Relaxed structures from a DFT study of these cases:
- a regular Si-Si bond with added H near the interface of SiO2 on Si(001) (model 2)
- a regular Si-Si bond near the interface of SiO2 on Si(001) (model 2)

They can include metastable forms and reference structures, such as a clean host or a free molecule. Learned potentials proposed many of the starting structures, and made any amorphous part.

A periodic cell (H7O84Si167, net moment 1 μB), relaxed in r2SCAN:
258
Lattice="12.1738 0 0 0 12.1738 0 0.0833 -0.0539 29.9199" pbc="T T T"
H 12.125 8.179 0.054
Si 9.072 6.944 0.204
Si 7.032 10.742 0.533
Si 4.111 5.235 0.664
O 7.851 7.919 0.662
Si 0.937 0.397 0.817
O 8.618 5.562 0.915
H 3.53 1.216 1.106
Si 10.074 2.998 1.084
O 3.861 6.785 1.055
Si 11.166 7.751 1.087
O 2.046 11.413 1.149
Si 4.914 1.744 1.216
Si 0.033 4.089 1.217
Si 10.917 11.629 1.264
Si 7.319 8.84 1.932
O 2.983 9.088 1.878
Si 6.15 0.039 2.214
Si 8.743 4.578 2.22
Si 1.136 2.322 2.293
Si 4.738 3.743 2.366
Si 3.541 7.64 2.409
Si 9.927 1.141 2.478
Si 12.053 6.062 2.457
Si 11.003 9.641 2.474
Si 2.517 10.551 2.457
Si 6.748 4.257 3.516
Si 5.593 7.999 3.491
Si 7.934 0.657 3.629
Si 9.032 9.183 3.616
Si 4.355 11.477 3.623
Si 2.959 2.983 3.673
Si 1.793 6.666 3.695
Si 10.273 5.452 3.816
Si 0.65 10.207 3.844
Si 11.651 1.804 3.874
Si 6.145 6.121 4.859
Si 3.682 1.147 4.978
Si 7.31 2.47 4.985
Si 2.38 4.821 5.027
Si 9.633 7.344 5.039
Si 4.944 9.688 5.027
Si 8.495 10.991 5.012
Si 0.052 12.096 5.133
Si 10.973 3.65 5.156
Si 1.231 8.402 5.185
Si 4.306 5.447 6.228
Si 5.492 1.817 6.349
Si 1.899 0.545 6.421
Si 9.11 3.031 6.423
Si 7.85 6.697 6.399
Si 11.49 7.882 6.43
Si 3.116 9.052 6.429
Si 6.711 10.358 6.401
Si 10.334 11.537 6.404
Si 0.618 4.264 6.486
Si 6.099 0.005 7.738
Si 4.878 3.66 7.69
Si 9.736 1.192 7.762
Si 1.25 2.388 7.772
Si 8.491 4.868 7.763
Si 12.115 6.083 7.814
Si 7.296 8.538 7.761
Si 10.94 9.727 7.782
Si 2.491 10.896 7.784
Si 3.719 7.121 7.852
H 4.128 5.836 8.727
Si 7.917 0.59 9.114
Si 11.579 1.783 9.12
Si 3.061 3.06 9.107
Si 6.671 4.265 9.118
Si 9.114 9.124 9.13
Si 0.616 10.343 9.119
Si 4.29 11.589 9.125
Si 10.3 5.459 9.159
Si 1.758 6.73 9.153
Si 5.503 7.971 9.159
Si 3.66 1.225 10.489
Si 7.278 2.402 10.461
Si 10.936 3.601 10.469
Si 2.413 4.887 10.461
Si 6.104 6.123 10.48
Si 9.721 7.319 10.498
Si 1.2 8.558 10.527
Si 4.869 9.79 10.509
Si 8.525 10.951 10.494
Si 12.19 12.143 10.514
Si 9.107 2.964 11.815
Si 0.589 4.246 11.802
Si 4.263 5.498 11.804
Si 1.856 0.574 11.875
Si 5.478 1.801 11.867
Si 7.911 6.731 11.866
Si 11.53 7.943 11.871
Si 3.039 9.192 11.872
Si 6.7 10.38 11.858
Si 10.36 11.507 11.877
Si 1.239 2.44 13.149
Si 8.501 4.826 13.102
Si 12.116 6.071 13.139
Si 3.683 7.34 13.144
Si 9.704 1.14 13.214
Si 4.896 3.671 13.169
Si 7.349 8.604 13.229
Si 10.969 9.727 13.336
Si 6.031 12.139 13.272
Si 2.426 10.951 13.352
Si 1.797 6.741 14.383
Si 11.591 1.794 14.459
Si 3.078 3.044 14.499
Si 6.734 4.272 14.53
Si 10.267 5.428 14.477
Si 5.512 7.963 14.515
Si 7.867 0.524 14.608
Si 9.128 9.17 14.718
Si 0.594 10.351 14.772
Si 4.263 11.506 14.754
Si 2.537 4.984 15.695
Si 10.968 3.601 15.787
Si 6.347 6.205 15.82
Si 7.394 2.451 15.859
Si 9.396 7.114 15.881
Si 12.141 0.144 16.027
Si 3.662 1.289 15.962
Si 1.154 8.351 15.977
Si 4.854 9.572 16.12
Si 8.48 10.989 16.169
O 7.861 6.655 16.444
Si 0.606 4.485 16.957
Si 4.217 6.032 17.036
Si 11.483 7.291 17.136
Si 5.56 1.989 17.202
Si 9.347 2.607 17.194
Si 10.094 0.277 17.262
Si 1.79 0.912 17.345
Si 3.207 8.224 17.294
O 12.121 5.856 17.608
Si 6.742 9.954 17.55
O 5.305 3.329 18.091
H 2.161 11.955 18.234
O 6.023 0.845 18.252
Si 1.451 2.996 18.515
O 11.335 8.092 18.535
O 9.134 3.38 18.653
Si 4.258 4.399 18.707
O 3.001 8.533 18.901
O 2.879 3.604 19.046
Si 6.016 11.605 19.022
O 9.886 10.163 19.194
O 8.832 7.837 19.425
Si 7.279 8.385 19.354
Si 10.476 11.654 19.42
O 6.252 7.115 19.5
Si 10.237 8.642 19.561
O 4.522 11.374 19.619
O 0.461 2.904 19.796
O 12.049 11.669 19.87
O 4.867 4.933 20.107
Si 8.897 3.212 20.251
O 7.054 11.698 20.27
O 7.882 1.984 20.503
Si 2.938 8.332 20.508
H 7.062 9.198 20.573
O 9.637 0.073 20.677
Si 5.375 6.362 20.659
O 2.32 0.03 20.803
O 1.44 7.912 20.946
Si 8.105 0.475 21.036
O 10.303 2.885 20.974
O 8.239 4.506 20.978
O 4.07 7.269 21.002
O 10.966 8.653 20.994
Si 3.65 11.277 20.972
Si 11.888 2.736 21.21
O 3.242 9.741 21.223
Si 0.746 12.091 21.183
Si 12.196 7.897 21.729
O 0.152 1.292 21.786
O 11.722 6.356 21.8
O 6.307 5.999 21.944
O 4.554 11.736 22.222
O 0.135 3.835 22.299
Si 7.34 4.792 22.311
O 0.663 10.955 22.303
H 7.914 0.363 22.484
O 6.589 3.416 22.755
Si 12.02 5.273 22.948
O 0.118 8.608 23.192
O 8.253 5.225 23.584
Si 12.227 10.187 23.569
O 1.162 5.777 23.715
Si 4.597 0.012 23.767
O 4.964 1.578 23.761
O 10.717 10.733 23.79
O 10.823 5.29 24.017
Si 6.119 2.638 24.099
O 3.141 11.91 24.419
Si 9.431 4.783 24.611
O 5.71 11.394 24.615
O 9.551 3.168 24.722
O 7.336 1.84 24.828
O 8.208 10.637 24.761
O 6.324 8.875 24.946
O 0.968 10.476 24.881
O 3.246 5.205 25.016
O 5.615 6.347 24.959
Si 9.729 11.086 25.022
O 5.505 3.739 25.099
O 9.673 0.529 25.227
Si 1.662 5.392 25.188
Si 6.728 10.388 25.339
Si 8.84 1.906 25.437
Si 4.753 5.092 25.506
Si 2.392 10.968 25.491
O 0.983 3.965 25.602
Si 6.055 7.599 25.881
O 3.324 9.701 25.875
O 9.21 5.451 26.073
O 1.289 6.608 26.196
O 10.303 10.169 26.223
O 2.922 2.446 26.562
O 7.39 7.246 26.721
O 0.46 1.544 26.814
Si 1.385 2.9 26.765
O 4.865 7.904 26.933
O 2.158 11.741 26.888
O 8.777 2.221 27.019
O 6.675 10.535 26.971
O 4.736 5.157 27.124
H 3.631 2.648 27.182
Si 8.287 6.022 27.272
Si 3.737 8.994 27.282
O 12.022 8.492 27.489
Si 1.099 7.423 27.585
Si 11.13 9.863 27.566
Si 0.907 0.219 27.67
O 7.314 4.812 27.762
O 12.008 11.199 27.845
O 2.43 8.294 27.925
O 5.443 2.913 28.083
O 1.141 3.686 28.14
Si 5.78 4.506 28.156
O 5.513 0.291 28.258
O 4.421 10.053 28.314
Si 5.838 10.864 28.349
O 9.296 0.142 28.497
Si 8.886 1.711 28.532
O 9.163 6.59 28.515
O 0.929 6.274 28.733
O 10.009 9.774 28.76
Si 5.874 1.667 29.041
O 1.275 0.73 29.167
O 7.468 1.811 29.297
Si 1.318 4.779 29.294
O 9.891 2.639 29.393
O 5.502 5.119 29.617
Si 9.399 11.082 29.584
O 2.891 4.706 29.74

A periodic cell (H7O84Si167, charge +1), relaxed in r2SCAN:
258
Lattice="12.1738 0 0 0 12.1738 0 0.0833 -0.0539 29.9199" pbc="T T T"
H 12.119 8.182 0.048
Si 9.059 6.951 0.194
Si 7.019 10.749 0.523
Si 4.1 5.245 0.652
O 7.842 7.935 0.65
Si 0.925 0.407 0.804
O 8.593 5.579 0.919
O 3.852 6.795 1.047
H 3.518 1.229 1.113
Si 10.054 3.007 1.076
Si 11.154 7.755 1.076
O 2.036 11.423 1.134
Si 4.903 1.758 1.205
Si 0.017 4.097 1.204
Si 10.901 11.642 1.246
Si 7.304 8.845 1.921
O 2.976 9.098 1.877
Si 6.14 0.052 2.198
Si 8.723 4.588 2.214
Si 1.122 2.333 2.284
Si 4.726 3.756 2.357
Si 12.041 6.067 2.449
Si 3.529 7.647 2.4
Si 2.504 10.563 2.441
Si 9.91 1.148 2.468
Si 10.982 9.651 2.45
Si 6.728 4.269 3.518
Si 5.577 7.999 3.49
Si 7.92 0.658 3.623
Si 9.017 9.188 3.602
Si 4.346 11.494 3.6
Si 2.947 3 3.664
Si 1.783 6.673 3.689
Si 10.26 5.456 3.805
Si 0.624 10.215 3.811
Si 11.636 1.808 3.86
Si 6.12 6.124 4.877
Si 3.668 1.16 4.961
Si 7.299 2.476 4.976
Si 2.379 4.834 5.032
Si 9.618 7.349 5.022
Si 4.929 9.71 5.002
Si 8.48 10.99 5.004
Si 10.956 3.651 5.139
Si 0.031 12.096 5.109
Si 1.212 8.426 5.156
Si 5.48 1.823 6.336
Si 4.28 5.476 6.285
Si 1.881 0.542 6.391
Si 9.1 3.028 6.413
Si 7.841 6.702 6.39
Si 11.477 7.894 6.404
Si 3.094 9.093 6.392
Si 6.693 10.357 6.393
Si 10.323 11.532 6.391
Si 0.603 4.265 6.463
Si 6.088 0.009 7.73
Si 9.724 1.185 7.748
Si 1.215 2.373 7.732
Si 4.878 3.663 7.694
Si 8.485 4.871 7.747
Si 3.682 7.265 7.726
Si 12.101 6.086 7.779
Si 7.272 8.529 7.757
Si 10.927 9.724 7.773
Si 2.476 10.916 7.769
Si 7.913 0.575 9.104
Si 11.566 1.762 9.108
Si 3.06 2.973 9.056
Si 6.682 4.231 9.117
Si 10.297 5.458 9.146
Si 1.791 6.762 9.061
Si 5.454 7.93 9.125
Si 9.1 9.118 9.12
Si 0.614 10.329 9.108
Si 4.287 11.572 9.114
Si 2.129 4.769 10.224
Si 10.884 3.575 10.445
Si 6.166 6.12 10.443
Si 3.656 1.193 10.504
Si 7.278 2.377 10.463
Si 9.737 7.321 10.486
Si 1.22 8.54 10.516
Si 4.876 9.765 10.493
Si 8.525 10.943 10.49
Si 12.185 12.126 10.508
H 3.274 5.128 11.271
Si 9.09 2.945 11.826
Si 0.506 4.215 11.808
Si 6.701 10.37 11.849
Si 1.848 0.554 11.876
Si 5.485 1.782 11.866
Si 7.944 6.739 11.873
Si 11.544 7.944 11.859
Si 3.051 9.197 11.861
Si 10.36 11.499 11.874
Si 4.582 5.585 12.055
Si 1.253 2.43 13.142
Si 8.512 4.82 13.107
Si 12.122 6.079 13.135
Si 9.715 1.129 13.22
Si 3.699 7.405 13.214
Si 7.363 8.61 13.234
Si 4.956 3.609 13.252
Si 10.982 9.724 13.332
Si 6.039 12.125 13.276
Si 2.432 10.944 13.359
Si 1.804 6.724 14.395
Si 11.603 1.79 14.463
Si 3.076 3.045 14.517
Si 10.281 5.424 14.482
Si 7.879 0.512 14.612
Si 6.786 4.259 14.583
Si 5.548 7.99 14.561
Si 9.146 9.167 14.723
Si 0.602 10.343 14.775
Si 4.271 11.502 14.761
Si 2.552 4.983 15.715
Si 10.982 3.595 15.791
Si 6.363 6.206 15.849
Si 7.424 2.425 15.889
Si 9.413 7.113 15.889
Si 12.157 0.139 16.03
Si 3.669 1.283 15.97
Si 1.164 8.347 15.982
Si 4.87 9.591 16.157
Si 8.496 10.984 16.177
O 7.881 6.654 16.457
Si 0.617 4.479 16.97
Si 4.229 6.037 17.055
Si 11.495 7.287 17.146
Si 5.568 1.984 17.213
Si 9.375 2.598 17.213
Si 10.114 0.268 17.27
Si 3.216 8.228 17.309
Si 1.801 0.903 17.357
O 12.131 5.852 17.613
Si 6.763 9.964 17.574
O 5.315 3.34 18.075
H 2.176 11.94 18.235
O 6.008 0.847 18.274
Si 1.461 2.987 18.529
O 11.343 8.097 18.536
O 9.161 3.382 18.659
Si 4.269 4.396 18.718
O 2.993 8.531 18.908
O 2.893 3.595 19.047
Si 6.022 11.607 19.047
O 9.887 10.159 19.194
O 8.842 7.829 19.422
Si 7.29 8.381 19.37
Si 10.485 11.646 19.431
O 6.252 7.119 19.5
Si 10.243 8.639 19.567
O 4.528 11.352 19.627
O 0.466 2.9 19.801
O 12.057 11.664 19.872
O 4.883 4.928 20.112
Si 8.91 3.215 20.26
O 7.058 11.704 20.292
O 7.893 1.985 20.492
Si 2.936 8.327 20.521
H 7.079 9.194 20.589
O 9.643 0.072 20.679
Si 5.382 6.362 20.665
O 2.326 0.021 20.799
Si 8.116 0.483 21.048
O 10.312 2.88 20.983
O 8.248 4.509 20.979
O 4.069 7.259 20.998
O 1.438 7.906 20.953
O 10.97 8.654 20.996
Si 3.653 11.268 20.983
Si 11.896 2.733 21.221
O 3.246 9.732 21.235
Si 0.754 12.084 21.19
Si 12.194 7.893 21.739
O 0.162 1.287 21.79
O 11.716 6.354 21.798
O 6.319 6.006 21.943
O 4.557 11.735 22.227
O 0.147 3.836 22.301
Si 7.346 4.794 22.313
O 0.666 10.945 22.303
H 7.932 0.384 22.497
O 6.589 3.42 22.747
Si 12.021 5.274 22.95
O 0.112 8.606 23.2
O 8.257 5.227 23.584
Si 12.223 10.186 23.573
O 1.163 5.789 23.71
Si 4.593 0.02 23.772
O 4.958 1.586 23.756
O 10.714 10.739 23.784
O 10.826 5.288 24.018
Si 6.116 2.644 24.093
O 3.135 11.915 24.418
Si 9.434 4.782 24.613
O 5.707 11.406 24.622
O 9.552 3.167 24.719
O 7.334 1.841 24.816
O 8.204 10.643 24.757
O 5.61 6.356 24.95
O 6.318 8.884 24.942
O 0.962 10.48 24.884
O 3.245 5.206 25.004
Si 9.725 11.091 25.017
O 5.509 3.747 25.094
O 9.671 0.533 25.227
Si 1.662 5.398 25.181
Si 6.725 10.395 25.338
Si 8.836 1.908 25.431
Si 4.751 5.099 25.497
Si 2.388 10.973 25.491
O 0.979 3.973 25.594
Si 6.051 7.605 25.875
O 3.32 9.706 25.874
O 9.211 5.449 26.073
O 1.292 6.613 26.192
O 10.3 10.171 26.217
O 2.915 2.449 26.554
O 7.388 7.249 26.711
O 0.452 1.551 26.803
Si 1.378 2.905 26.753
O 4.865 7.909 26.93
O 2.151 11.747 26.888
O 8.76 2.228 27.012
O 6.673 10.541 26.971
O 4.73 5.167 27.114
H 3.626 2.654 27.171
Si 8.282 6.025 27.264
Si 3.734 8.996 27.279
O 12.02 8.499 27.486
Si 1.096 7.43 27.578
Si 11.127 9.868 27.56
Si 0.898 0.228 27.66
O 7.308 4.818 27.76
O 11.998 11.208 27.845
O 2.428 8.296 27.925
O 5.433 2.921 28.073
O 1.133 3.69 28.132
Si 5.773 4.514 28.146
O 5.5 0.297 28.253
O 4.415 10.056 28.313
Si 5.828 10.87 28.341
O 9.277 0.147 28.483
Si 8.87 1.715 28.523
O 9.156 6.593 28.511
O 0.919 6.28 28.728
O 10.003 9.778 28.754
Si 5.861 1.675 29.028
O 1.262 0.746 29.158
O 7.455 1.814 29.294
Si 1.307 4.785 29.281
O 9.875 2.641 29.389
O 5.491 5.124 29.609
Si 9.388 11.087 29.567
O 2.876 4.711 29.742

A periodic cell (H7O84Si167, charge +1), relaxed in r2SCAN:
258
Lattice="12.1738 0 0 0 12.1738 0 0.0833 -0.0539 29.9199" pbc="T T T"
H 12.133 8.175 0.048
Si 9.07 6.946 0.194
Si 7.029 10.741 0.521
Si 4.111 5.241 0.654
O 7.855 7.928 0.657
Si 0.937 0.4 0.802
O 8.61 5.573 0.921
O 3.868 6.791 1.049
H 3.529 1.224 1.12
Si 10.065 3.004 1.076
Si 11.165 7.748 1.073
O 2.049 11.417 1.131
Si 4.915 1.754 1.207
Si 0.027 4.092 1.203
Si 10.915 11.635 1.243
Si 7.318 8.84 1.927
O 2.988 9.09 1.875
Si 6.153 0.045 2.195
Si 8.737 4.584 2.219
Si 1.133 2.328 2.283
Si 4.74 3.752 2.358
Si 12.053 6.061 2.449
Si 3.542 7.641 2.402
Si 10.992 9.644 2.447
Si 2.515 10.555 2.438
Si 9.93 1.143 2.466
Si 6.74 4.267 3.521
Si 5.589 7.994 3.495
Si 7.94 0.647 3.612
Si 9.034 9.18 3.609
Si 4.359 11.483 3.595
Si 2.958 2.995 3.662
Si 1.794 6.668 3.688
Si 10.275 5.452 3.811
Si 0.635 10.205 3.806
Si 11.651 1.807 3.864
Si 3.681 1.15 4.95
Si 6.131 6.12 4.886
Si 7.332 2.466 4.96
Si 2.392 4.829 5.03
Si 9.637 7.342 5.034
Si 4.939 9.705 5.005
Si 8.494 10.985 5.004
Si 0.037 12.084 5.099
Si 10.973 3.65 5.151
Si 1.22 8.418 5.156
Si 5.517 1.791 6.304
Si 4.283 5.474 6.29
Si 1.894 0.52 6.375
Si 9.114 3.028 6.421
Si 7.855 6.697 6.397
Si 11.499 7.883 6.423
Si 3.102 9.079 6.391
Si 6.708 10.346 6.392
Si 10.333 11.532 6.395
Si 0.623 4.276 6.473
Si 4.947 3.64 7.649
Si 6.108 -0.004 7.729
Si 1.2 2.351 7.708
Si 3.69 7.265 7.744
Si 9.737 1.187 7.756
Si 8.496 4.869 7.758
Si 12.127 6.083 7.816
Si 7.283 8.523 7.762
Si 10.932 9.723 7.776
Si 2.481 10.903 7.768
Si 3.171 2.723 8.889
Si 7.923 0.575 9.111
Si 11.574 1.775 9.127
Si 6.692 4.237 9.133
Si 1.8 6.799 9.1
Si 5.47 7.911 9.13
Si 9.105 9.119 9.125
Si 0.607 10.354 9.108
Si 4.307 11.528 9.106
Si 10.305 5.468 9.157
H 2.778 4.01 9.731
Si 3.692 1.126 10.526
Si 7.296 2.38 10.468
Si 10.93 3.608 10.458
Si 6.102 6.099 10.472
Si 9.717 7.322 10.496
Si 1.203 8.585 10.528
Si 4.878 9.737 10.503
Si 8.524 10.941 10.495
Si 12.182 12.138 10.519
Si 2.332 5.187 10.698
Si 9.115 2.961 11.825
Si 1.842 0.564 11.886
Si 5.498 1.796 11.878
Si 0.533 4.254 11.857
Si 4.318 5.527 11.888
Si 7.906 6.731 11.863
Si 11.528 7.951 11.867
Si 3.041 9.202 11.879
Si 6.697 10.369 11.854
Si 10.354 11.504 11.882
Si 8.494 4.827 13.103
Si 9.707 1.136 13.222
Si 1.254 2.439 13.163
Si 4.896 3.651 13.2
Si 12.093 6.101 13.178
Si 3.684 7.377 13.19
Si 7.348 8.603 13.234
Si 10.97 9.728 13.342
Si 6.032 12.127 13.278
Si 2.426 10.953 13.371
Si 1.793 6.748 14.408
Si 11.592 1.793 14.464
Si 3.078 3.042 14.527
Si 6.738 4.272 14.545
Si 10.247 5.43 14.498
Si 5.523 7.981 14.546
Si 7.868 0.52 14.613
Si 9.128 9.168 14.725
Si 0.591 10.35 14.783
Si 4.266 11.509 14.768
Si 2.538 4.988 15.711
Si 10.966 3.599 15.792
Si 6.341 6.206 15.839
Si 7.396 2.446 15.866
Si 9.388 7.118 15.902
Si 12.142 0.145 16.035
Si 3.663 1.285 15.983
Si 1.15 8.358 16.001
Si 4.858 9.585 16.145
Si 8.481 10.987 16.177
O 7.854 6.656 16.46
Si 0.605 4.48 16.967
Si 4.214 6.037 17.053
Si 5.564 1.992 17.216
Si 9.347 2.604 17.202
Si 11.478 7.289 17.156
Si 10.095 0.275 17.27
Si 3.208 8.232 17.312
Si 1.789 0.903 17.359
O 12.117 5.852 17.61
Si 6.747 9.961 17.569
O 5.311 3.339 18.09
H 2.157 11.939 18.239
O 6.031 0.851 18.263
Si 1.451 2.989 18.526
O 11.329 8.082 18.555
O 9.133 3.382 18.652
Si 4.258 4.399 18.72
O 3.001 8.54 18.912
O 2.882 3.596 19.044
Si 6.017 11.613 19.04
O 9.886 10.162 19.189
O 8.826 7.839 19.437
Si 7.273 8.384 19.372
Si 10.476 11.651 19.43
O 6.24 7.119 19.502
Si 10.231 8.643 19.577
O 4.518 11.381 19.619
O 0.457 2.901 19.799
O 12.049 11.671 19.871
O 4.862 4.935 20.117
Si 8.895 3.215 20.254
O 7.052 11.7 20.286
O 7.882 1.984 20.497
Si 2.935 8.339 20.523
H 7.051 9.2 20.587
O 9.634 0.07 20.681
Si 5.37 6.365 20.67
O 2.317 0.033 20.8
Si 8.106 0.48 21.047
O 10.301 2.883 20.972
O 8.236 4.509 20.975
O 4.063 7.27 21.009
O 1.433 7.926 20.95
O 10.96 8.664 21.006
Si 3.649 11.285 20.978
Si 11.884 2.736 21.216
O 3.249 9.748 21.232
Si 0.745 12.091 21.189
Si 12.191 7.904 21.738
O 0.148 1.292 21.79
O 11.72 6.362 21.795
O 6.309 6.006 21.946
O 4.556 11.751 22.22
O 0.133 3.84 22.296
Si 7.339 4.796 22.312
O 0.665 10.951 22.302
H 7.919 0.377 22.495
O 6.585 3.421 22.751
Si 12.019 5.279 22.945
O 0.114 8.61 23.202
O 8.255 5.228 23.581
Si 12.224 10.191 23.573
O 1.164 5.784 23.707
Si 4.595 0.022 23.769
O 4.958 1.588 23.765
O 10.715 10.742 23.785
O 10.825 5.297 24.014
Si 6.118 2.645 24.098
O 3.138 11.913 24.415
Si 9.434 4.786 24.608
O 5.709 11.402 24.614
O 9.555 3.171 24.716
O 7.337 1.844 24.82
O 8.207 10.644 24.758
O 6.323 8.881 24.941
O 0.963 10.483 24.884
O 3.246 5.205 25.008
O 5.612 6.355 24.953
Si 9.728 11.093 25.018
O 5.512 3.747 25.101
O 9.674 0.535 25.227
Si 1.662 5.396 25.178
Si 6.727 10.394 25.334
Si 8.841 1.912 25.43
Si 4.752 5.099 25.5
Si 2.391 10.972 25.489
O 0.98 3.971 25.595
Si 6.055 7.605 25.875
O 3.322 9.705 25.873
O 9.212 5.452 26.07
O 1.291 6.612 26.188
O 10.304 10.175 26.217
O 2.919 2.443 26.543
O 7.39 7.25 26.714
O 0.455 1.549 26.805
Si 1.384 2.902 26.75
O 4.868 7.91 26.93
O 2.158 11.747 26.887
O 8.771 2.231 27.012
O 6.673 10.54 26.967
O 4.731 5.166 27.119
H 3.631 2.647 27.158
Si 8.284 6.024 27.262
Si 3.736 8.995 27.277
O 12.023 8.496 27.486
Si 1.099 7.427 27.575
Si 11.132 9.867 27.558
Si 0.904 0.225 27.66
O 7.312 4.815 27.756
O 12.006 11.205 27.846
O 2.431 8.293 27.923
O 5.438 2.917 28.071
O 1.151 3.684 28.132
Si 5.778 4.51 28.144
O 5.506 0.293 28.257
O 4.417 10.055 28.313
Si 5.831 10.866 28.34
O 9.285 0.146 28.484
Si 8.878 1.715 28.522
O 9.16 6.589 28.511
O 0.926 6.276 28.725
O 10.009 9.776 28.754
Si 5.869 1.674 29.028
O 1.271 0.742 29.158
O 7.462 1.814 29.292
Si 1.317 4.783 29.28
O 9.883 2.639 29.39
O 5.501 5.117 29.61
Si 9.395 11.085 29.567
O 2.884 4.711 29.747
